Relaxed surfaces of TiHf3Ge4Ni4 (I-42m)

Miller indices refer to the conventional cell with roughly a = 5.8 Å, c = 11.5 Å. A slab's termination, or an adsorbate's site, needn't be the most stable one. Unless it was free, the lattice is the bulk crystal's, which may come from another functional.

A (114) slab (20 Ge, 15 Hf, 20 Ni and 5 Ti atoms), relaxed in r2SCAN with the first 18 atoms held:
60
Lattice="8.165 0 0 4.0825 9.9981 0 0 0 26.807" pbc="T T F"
Ni 2.092 2.516 12.239
Ni 6.073 2.516 12.239
Ge 2.041 4.997 12.212
Ge 6.124 4.997 12.212
Hf 6.124 9.996 12.212
Hf 10.206 9.996 12.212
Ni 8.165 5.852 13.334
Ti 4.082 3.33 13.39
Hf 8.165 3.33 13.39
Ni 4.082 5.769 13.393
Ge 4.082 8.337 13.401
Ge 8.165 8.321 13.379
Ge 2.041 1.663 14.568
Ge 6.124 1.663 14.568
Hf 6.124 6.662 14.568
Hf 10.206 6.662 14.568
Ni 6.073 9.18 14.595
Ni 10.257 9.18 14.595
Ge 2.004 1.358 7.852
Ge 6.161 1.358 7.852
Hf 8.165 9.757 8.633
Ni 4.082 2.308 8.683
Ni 8.165 2.303 8.728
Ti 4.082 9.836 8.709
Ge 4.082 4.865 8.902
Ge 8.165 4.857 8.953
Hf 2.055 3.292 9.839
Hf 6.11 3.292 9.839
Ni 6.161 5.808 9.819
Ni 10.169 5.808 9.819
Ge 6.121 8.286 9.868
Ge 10.209 8.286 9.868
Ge 4.082 1.615 11.047
Hf 4.082 6.687 11.018
Ti 8.165 6.688 11.003
Ni 8.165 9.115 11.042
Ni 4.082 9.194 11.008
Ge 8.165 1.64 11.051
Hf 4.082 0.005 15.746
Ti 8.165 0.012 15.727
Ni 4.082 2.523 15.697
Ge 4.082 4.981 15.737
Ni 8.165 2.441 15.759
Ge 8.165 4.978 15.752
Hf 2.045 3.31 16.947
Hf 6.12 3.31 16.947
Ge 6.105 8.297 16.892
Ge 10.225 8.297 16.892
Ni 6.16 5.832 16.974
Ni 10.17 5.832 16.974
Ti 8.165 6.666 17.931
Ni 4.082 9.103 18.023
Hf 4.082 6.594 18.093
Ni 8.165 9.033 18.099
Ge 4.082 1.65 18.196
Ge 8.165 1.635 18.165
Ni 2.036 2.311 19.22
Ni 6.129 2.311 19.22
Hf 6.119 9.884 19.172
Hf 10.211 9.884 19.172
